Relaxed surfaces of Al2SbAs (Pmn21)

Miller indices refer to the conventional cell with roughly a = 4.1 Å, b = 7.2 Å, c = 6.8 Å. A slab's termination, or an adsorbate's site, needn't be the most stable one. Unless it was free, the lattice is the bulk crystal's, which may come from another functional.

A (100) slab (12 Al, 6 As and 6 Sb atoms), relaxed in r2SCAN:
24
Lattice="6.8659 0 0 0 7.2535 0 0 0 24.7254" pbc="T T F"
Sb 4.165 6.73 6.723
As 0.783 4.095 7.171
Al 6.579 6.194 7.567
Al 3.064 4.588 7.774
Al 3.505 0.671 9.03
Sb 0.838 0.672 9.189
As 4.24 3.045 9.285
Al 6.753 3.166 9.26
Sb 4.261 6.619 11.243
Al 3.312 4.115 11.346
As 0.808 4.184 11.341
Al 0.054 6.538 11.336
Al 3.487 0.716 13.39
As 4.241 3.07 13.384
Al 6.745 3.138 13.379
Sb 0.828 0.635 13.483
As 0.807 4.208 15.441
Al 3.32 4.087 15.465
Sb 4.271 6.582 15.537
Al 0.072 6.582 15.696
Al 6.497 2.665 16.951
Al 3.146 1.059 17.159
As 4.216 3.158 17.555
Sb 0.732 0.524 18.002

A (110) slab (12 Al, 6 As and 6 Sb atoms), relaxed in r2SCAN:
24
Lattice="6.8659 0 0 0 8.3708 0 0 0 22.8226" pbc="T T F"
Sb 0.647 1.642 6.809
As 0.726 5.651 7.114
Al 3.054 1.697 7.69
Al 2.955 5.632 7.864
Al 0.17 7.777 8.211
Sb 4.336 7.846 8.28
Al 6.842 3.695 8.413
As 4.262 3.661 8.497
As 0.817 3.612 10.78
Al 3.319 3.569 10.828
Sb 0.855 7.889 10.787
Al 3.513 7.969 10.858
As 4.25 1.631 12.042
Al 6.752 1.673 11.995
Al 0.08 5.645 11.964
Sb 4.288 5.724 12.036
As 0.829 1.582 14.326
Al 3.409 1.547 14.41
Sb 0.903 5.768 14.543
Al 3.602 5.836 14.612
Al 6.388 7.981 14.959
Al 6.487 3.545 15.133
As 4.159 7.962 15.708
Sb 4.08 3.6 16.014

A (130) slab (20 Al, 10 As and 10 Sb atoms), relaxed in r2SCAN:
40
Lattice="6.8659 0 0 0 14.4819 0 0 0 22.8855" pbc="T T F"
Sb 4.164 14.192 6.865
Sb 0.76 2.563 7.033
As 0.783 9.119 7.099
As 4.236 6.692 7.294
Al 6.6 0.248 7.604
Al 3.185 1.935 7.797
Al 3.051 8.722 7.791
Al 6.512 7.178 7.971
Al 0.077 10.414 9.061
Sb 4.287 10.619 9.156
Sb 0.835 12.995 9.245
Al 3.349 5.642 9.334
Al 3.499 13.189 9.261
As 4.248 3.323 9.496
Al 6.776 3.31 9.464
As 0.831 5.628 9.457
Al 3.313 2.08 11.444
Sb 0.849 9.409 11.395
Al 3.517 9.445 11.424
As 4.231 14.229 11.42
Al 6.746 14.227 11.442
As 0.798 2.078 11.466
Al 0.084 6.861 11.462
Sb 4.282 6.897 11.49
As 4.264 10.679 13.429
As 0.815 12.984 13.389
Al 3.343 12.996 13.422
Al 0.066 3.118 13.624
Sb 4.268 3.311 13.64
Al 6.782 10.665 13.552
Sb 0.854 5.688 13.729
Al 3.51 5.893 13.825
Al 3.079 9.128 14.915
Al 6.484 7.585 15.094
Al 6.618 14.372 15.089
Al 3.167 1.577 15.282
As 0.803 9.615 15.592
As 4.216 7.188 15.787
Sb 4.193 13.744 15.852
Sb 0.731 2.114 16.021

A (010) slab (8 Al, 4 As and 4 Sb atoms), relaxed in r2SCAN with the first 8 atoms held:
16
Lattice="4.1782 0 0 0 6.8659 0 0 0 26.4348" pbc="T T F"
As 2.089 4.171 10.972
Al 2.089 6.676 10.997
As 0 0.738 12.041
Al 0 3.243 12.016
Al 0 6.865 14.393
Sb 0 4.222 14.49
Sb 2.089 0.789 15.777
Al 2.089 3.432 15.874
Sb 0 3.966 6.958
Al 0 6.372 7.764
Sb 2.089 0.839 8.528
Al 2.089 3.55 8.55
As 2.089 4.214 18.265
Al 2.089 6.796 18.311
Al 0 2.933 18.729
As 0 0.677 19.457

A (120) slab (16 Al, 8 As and 8 Sb atoms), relaxed in r2SCAN with the first 12 atoms held:
32
Lattice="6.8659 0 0 0 11.0653 0 0 0 24.3645" pbc="T T F"
Al 6.865 2.67 10.203
Sb 4.222 2.733 10.276
Al 3.243 9.022 11.147
As 0.738 9.038 11.166
As 4.171 6.76 11.728
Al 6.676 6.776 11.747
Sb 0.789 2 12.618
Al 3.432 2.063 12.69
Al 6.865 10.58 12.942
Sb 4.222 10.643 13.015
As 0.738 5.883 13.905
Al 3.243 5.867 13.886
Sb 0.655 8.64 6.756
Sb 4.094 5.777 7.268
Al 3.054 8.135 7.652
Al 6.521 6.514 7.858
As 0.645 1.16 8.379
As 4.196 9.84 8.984
Al 6.763 9.961 8.978
Al 2.881 0.834 9.056
Sb 0.783 5.188 9.833
Al 3.461 5.286 9.828
As 4.193 3.636 14.428
Al 6.714 3.623 14.513
Al 6.451 7.524 15.287
Sb 0.831 9.831 15.412
Al 3.535 9.827 15.473
Al 2.991 2.293 16.097
Sb 4.021 7.258 16.077
Al 6.405 0.833 16.457
As 0.726 2.914 16.701
As 4.144 0.47 17.163

A (120) slab (32 Al, 16 As and 16 Sb atoms), relaxed in r2SCAN:
64
Lattice="6.8659 0 0 0 22.1306 0 0 0 25.6325" pbc="T T F"
Sb 0.731 19.687 6.798
Sb 4.168 16.882 7.241
Al 3.141 19.234 7.693
Al 6.6 17.556 7.891
As 0.729 1.122 8.349
As 0.792 12.027 8.406
As 4.237 9.651 8.975
Al 6.838 21.008 9.017
Al 2.957 0.846 9.064
As 4.27 20.913 9.07
Al 3.061 11.738 9.151
Sb 0.682 5.36 9.422
Al 6.509 10.254 9.567
Al 3.501 16.332 9.771
Sb 0.836 16.188 9.859
Al 0.182 2.797 10.057
Sb 4.344 2.84 10.1
Al 0.079 13.624 10.128
Sb 4.289 13.814 10.232
Al 3.074 5.135 10.348
Al 3.35 8.989 11.174
Al 3.321 20.031 11.229
As 0.814 20.063 11.197
As 0.822 8.96 11.285
Al 6.757 6.652 11.621
As 4.246 17.764 11.678
As 4.224 6.732 11.782
Al 6.755 17.817 11.784
Sb 0.841 2.058 12.522
Al 3.508 2.119 12.566
Sb 0.86 13.036 12.609
Al 3.524 13.112 12.699
Al 0.091 21.662 12.934
Sb 4.293 21.738 13.024
Al 0.075 10.524 13.066
Sb 4.274 10.585 13.111
Al 3.322 16.956 13.849
As 0.791 5.911 13.85
Al 3.324 5.991 14.012
As 0.813 17.01 13.954
As 4.255 3.683 14.348
As 4.247 14.71 14.436
Al 6.754 14.743 14.403
Al 6.783 3.654 14.459
Al 6.507 7.508 15.285
Sb 0.856 20.96 15.401
Sb 0.911 9.803 15.532
Al 3.512 21.15 15.504
Al 3.615 9.846 15.576
Sb 4.269 18.585 15.774
Al 0.068 18.442 15.862
Al 3.076 2.388 16.066
Sb 4.115 7.283 16.21
Al 6.494 0.905 16.482
Al 6.39 11.797 16.569
Al 3.405 13.766 16.615
As 0.837 13.86 16.563
As 0.804 2.992 16.658
As 4.225 0.615 17.227
As 4.162 11.521 17.284
Al 3.168 17.217 17.741
Al 6.574 15.54 17.939
Sb 0.735 17.892 18.391
Sb 4.164 15.087 18.834
